Relaxed structures from a DFT study of CCHCHCHCC adsorbed on Mo(321)

They can include metastable forms and reference structures, such as a clean host or a free molecule. Learned potentials proposed many of the starting structures, and made any amorphous part.

A slab (C6H3Mo66), relaxed in rev-vdW-DF2 with the first 30 atoms held:
75
Lattice="9.9571 0 0 -1.9914 11.1768 0 0 0 25" pbc="T T F"
Mo 0 0 6
Mo 7.966 1.863 6
Mo 5.974 3.726 6
Mo 3.983 5.588 6
Mo 1.991 7.451 6
Mo 0 9.314 6
Mo 2.987 0.532 6.841
Mo 0.996 2.395 6.841
Mo 8.961 4.258 6.841
Mo 6.97 6.121 6.841
Mo 4.978 7.983 6.841
Mo 2.987 9.846 6.841
Mo 5.974 1.065 7.683
Mo 3.983 2.927 7.683
Mo 1.991 4.79 7.683
Mo 0 6.653 7.683
Mo 7.966 8.516 7.683
Mo 5.974 10.379 7.683
Mo 8.961 1.597 8.525
Mo 6.97 3.46 8.525
Mo 4.978 5.322 8.525
Mo 2.987 7.185 8.525
Mo 0.996 9.048 8.525
Mo -0.996 10.911 8.525
Mo 3.983 0.266 9.366
Mo 1.991 2.129 9.366
Mo 0 3.992 9.366
Mo 7.966 5.854 9.366
Mo 5.974 7.717 9.366
Mo 3.983 9.58 9.366
Mo 6.982 0.784 10.208
Mo 4.997 2.654 10.223
Mo 3.004 4.517 10.207
Mo 1.014 6.367 10.187
Mo -0.993 8.254 10.215
Mo 6.984 10.118 10.216
Mo 0.036 1.308 11.076
Mo 7.989 3.167 11.078
Mo 6.018 5.033 11.066
Mo 4.024 6.887 11.054
Mo 2.044 8.764 11.054
Mo 0.034 10.621 11.097
Mo 3.04 1.827 11.897
Mo 1.023 3.703 11.913
Mo -0.979 5.577 11.918
Mo 6.996 7.451 11.902
Mo 5.018 9.288 11.874
Mo 3.032 11.167 11.886
Mo 0.115 7.892 12.692
Mo 7.938 0.521 12.765
Mo 5.974 2.408 12.773
Mo 3.996 4.246 12.765
Mo 2.03 6.097 12.758
Mo 8.013 9.833 12.851
Mo 6.918 4.82 13.502
Mo 4.97 6.623 13.492
Mo 3.046 8.515 13.47
Mo 0.954 10.313 13.543
Mo 0.943 1.135 13.556
Mo 8.898 3.036 13.597
Mo 3.917 1.561 14.215
Mo 2.001 3.467 14.221
Mo -0.024 5.312 14.241
Mo 3.851 10.867 14.211
Mo 7.979 7.312 14.312
Mo 5.928 9.015 14.342
C -0.589 9.063 14.369
C 8.997 1.247 14.523
C 7.287 11.055 14.703
C -0.963 8.718 15.713
C 6.965 10.264 15.873
C 7.697 9.07 16.229
H -0.239 8.247 16.389
H 6.342 10.716 16.653
H 7.419 8.626 17.189

A slab (C6H3Mo66), relaxed in rev-vdW-DF2 with the first 30 atoms held:
75
Lattice="9.9571 0 0 -1.9914 11.1768 0 0 0 25" pbc="T T F"
Mo 0 0 6
Mo 7.966 1.863 6
Mo 5.974 3.726 6
Mo 3.983 5.588 6
Mo 1.991 7.451 6
Mo 0 9.314 6
Mo 2.987 0.532 6.841
Mo 0.996 2.395 6.841
Mo 8.961 4.258 6.841
Mo 6.97 6.121 6.841
Mo 4.978 7.983 6.841
Mo 2.987 9.846 6.841
Mo 5.974 1.065 7.683
Mo 3.983 2.927 7.683
Mo 1.991 4.79 7.683
Mo 0 6.653 7.683
Mo 7.966 8.516 7.683
Mo 5.974 10.379 7.683
Mo 8.961 1.597 8.525
Mo 6.97 3.46 8.525
Mo 4.978 5.322 8.525
Mo 2.987 7.185 8.525
Mo 0.996 9.048 8.525
Mo -0.996 10.911 8.525
Mo 3.983 0.266 9.366
Mo 1.991 2.129 9.366
Mo 0 3.992 9.366
Mo 7.966 5.854 9.366
Mo 5.974 7.717 9.366
Mo 3.983 9.58 9.366
Mo 6.984 0.798 10.225
Mo 5.002 2.651 10.217
Mo 3.012 4.505 10.189
Mo 1.011 6.387 10.209
Mo -1.002 8.252 10.183
Mo 6.982 10.102 10.213
Mo 0.032 1.306 11.064
Mo 8.006 3.172 11.079
Mo 6.027 5.031 11.066
Mo 4.037 6.909 11.054
Mo 2.038 8.771 11.077
Mo 0.029 10.608 11.105
Mo 3.027 1.82 11.924
Mo 1.036 3.714 11.898
Mo -0.967 5.568 11.903
Mo 6.995 7.432 11.882
Mo 5.02 9.321 11.9
Mo 3.016 11.138 11.917
Mo 2.13 6.05 12.706
Mo -0.001 7.932 12.691
Mo 7.972 0.57 12.765
Mo 5.984 2.389 12.782
Mo 4.05 4.232 12.754
Mo 7.957 9.853 12.796
Mo 0.974 1.19 13.538
Mo 8.921 2.939 13.505
Mo 6.995 4.826 13.518
Mo 5.034 6.683 13.462
Mo 2.937 8.478 13.554
Mo 0.867 10.317 13.707
Mo 3.978 1.598 14.234
Mo 1.998 3.489 14.235
Mo 0.057 5.398 14.241
Mo 5.856 9.058 14.236
Mo 3.911 10.903 14.224
C 1.37 7.161 14.29
Mo 7.986 7.194 14.335
C -0.995 10.596 14.586
C 0.669 8.305 14.801
C 8.058 9.765 15.326
H 7.143 10.282 15.717
C -0.255 7.973 15.898
C -1.48 8.631 16.125
H 0.094 7.255 16.65
H 7.898 8.392 17.021

A slab (C6H3Mo66), relaxed in rev-vdW-DF2 with the first 30 atoms held:
75
Lattice="9.9571 0 0 -1.9914 11.1768 0 0 0 25" pbc="T T F"
Mo 0 0 6
Mo 7.966 1.863 6
Mo 5.974 3.726 6
Mo 3.983 5.588 6
Mo 1.991 7.451 6
Mo 0 9.314 6
Mo 2.987 0.532 6.841
Mo 0.996 2.395 6.841
Mo 8.961 4.258 6.841
Mo 6.97 6.121 6.841
Mo 4.978 7.983 6.841
Mo 2.987 9.846 6.841
Mo 5.974 1.065 7.683
Mo 3.983 2.927 7.683
Mo 1.991 4.79 7.683
Mo 0 6.653 7.683
Mo 7.966 8.516 7.683
Mo 5.974 10.379 7.683
Mo 8.961 1.597 8.525
Mo 6.97 3.46 8.525
Mo 4.978 5.322 8.525
Mo 2.987 7.185 8.525
Mo 0.996 9.048 8.525
Mo -0.996 10.911 8.525
Mo 3.983 0.266 9.366
Mo 1.991 2.129 9.366
Mo 0 3.992 9.366
Mo 7.966 5.854 9.366
Mo 5.974 7.717 9.366
Mo 3.983 9.58 9.366
Mo 6.989 0.777 10.191
Mo 4.974 2.67 10.19
Mo 3 4.531 10.19
Mo 1.012 6.385 10.216
Mo -0.977 8.24 10.213
Mo 6.984 10.102 10.216
Mo 0.047 1.306 11.079
Mo 8.018 3.172 11.082
Mo 6.021 5.02 11.076
Mo 4.02 6.893 11.075
Mo 2.027 8.759 11.069
Mo 0.041 10.632 11.079
Mo 3.045 1.872 11.877
Mo 1.036 3.715 11.915
Mo -0.95 5.59 11.905
Mo 7.009 7.388 11.922
Mo 5 9.272 11.91
Mo 3.007 11.151 11.873
Mo 6.058 2.314 12.64
Mo 8.021 9.767 12.747
Mo 8.021 0.473 12.775
Mo 3.99 4.278 12.807
Mo 2.028 6.128 12.768
Mo 0.042 7.992 12.774
Mo 4.961 6.73 13.516
Mo 2.977 8.565 13.512
Mo 0.996 10.405 13.487
Mo 0.979 1.052 13.57
Mo 8.949 2.992 13.594
Mo 6.935 4.755 13.618
Mo 3.958 1.689 14.224
Mo 1.905 3.48 14.235
Mo -0.036 5.375 14.243
Mo 6.001 9.003 14.233
Mo 7.937 7.117 14.256
Mo 3.977 10.919 14.3
C 5.198 3.594 14.352
C 9.088 1.106 14.534
C 6.212 2.737 14.797
C 8.208 0.241 15.286
H 6.724 10.514 15.739
C 6.161 1.734 15.845
C 7.043 0.636 16.066
H 5.465 1.936 16.672
H 6.861 0.053 16.975

A slab (C6H3Mo66), relaxed in rev-vdW-DF2 with the first 30 atoms held:
75
Lattice="9.9571 0 0 -1.9914 11.1768 0 0 0 25" pbc="T T F"
Mo 0 0 6
Mo 7.966 1.863 6
Mo 5.974 3.726 6
Mo 3.983 5.588 6
Mo 1.991 7.451 6
Mo 0 9.314 6
Mo 2.987 0.532 6.841
Mo 0.996 2.395 6.841
Mo 8.961 4.258 6.841
Mo 6.97 6.121 6.841
Mo 4.978 7.983 6.841
Mo 2.987 9.846 6.841
Mo 5.974 1.065 7.683
Mo 3.983 2.927 7.683
Mo 1.991 4.79 7.683
Mo 0 6.653 7.683
Mo 7.966 8.516 7.683
Mo 5.974 10.379 7.683
Mo 8.961 1.597 8.525
Mo 6.97 3.46 8.525
Mo 4.978 5.322 8.525
Mo 2.987 7.185 8.525
Mo 0.996 9.048 8.525
Mo -0.996 10.911 8.525
Mo 3.983 0.266 9.366
Mo 1.991 2.129 9.366
Mo 0 3.992 9.366
Mo 7.966 5.854 9.366
Mo 5.974 7.717 9.366
Mo 3.983 9.58 9.366
Mo 6.965 0.805 10.179
Mo 4.994 2.656 10.213
Mo 3.008 4.525 10.223
Mo 1.018 6.378 10.216
Mo -0.968 8.227 10.193
Mo 6.985 10.111 10.214
Mo 0.037 1.321 11.062
Mo 8.003 3.162 11.065
Mo 6.008 5.028 11.076
Mo 4.021 6.894 11.073
Mo 2.044 8.764 11.072
Mo 0.058 10.629 11.066
Mo 5.016 0.009 11.922
Mo 3.015 1.872 11.883
Mo 1.02 3.688 11.916
Mo -0.969 5.539 11.916
Mo 6.996 7.411 11.901
Mo 5.005 9.299 11.917
Mo 8.01 0.536 12.687
Mo 8.078 9.742 12.703
Mo 5.977 2.407 12.79
Mo 3.966 4.27 12.768
Mo 2 6.139 12.77
Mo 0.045 7.951 12.767
Mo 0.903 1.015 13.534
Mo 6.916 4.855 13.523
Mo 4.927 6.667 13.503
Mo 3.01 8.522 13.509
Mo 1.027 10.379 13.491
Mo 8.92 2.961 13.679
Mo 1.928 3.462 14.239
Mo -0.028 5.313 14.225
Mo 7.918 7.156 14.227
Mo 3.753 1.601 14.281
Mo 6.019 9.127 14.258
C 7.314 10.861 14.292
Mo 4.046 11.041 14.316
C 8.185 0.344 14.912
C 5.707 1.829 14.884
C 6.601 2.925 15.154
H 6.12 3.899 15.447
C 8.602 1.514 15.699
C 7.897 2.72 15.79
H 9.497 1.399 16.319
H 8.237 3.482 16.494
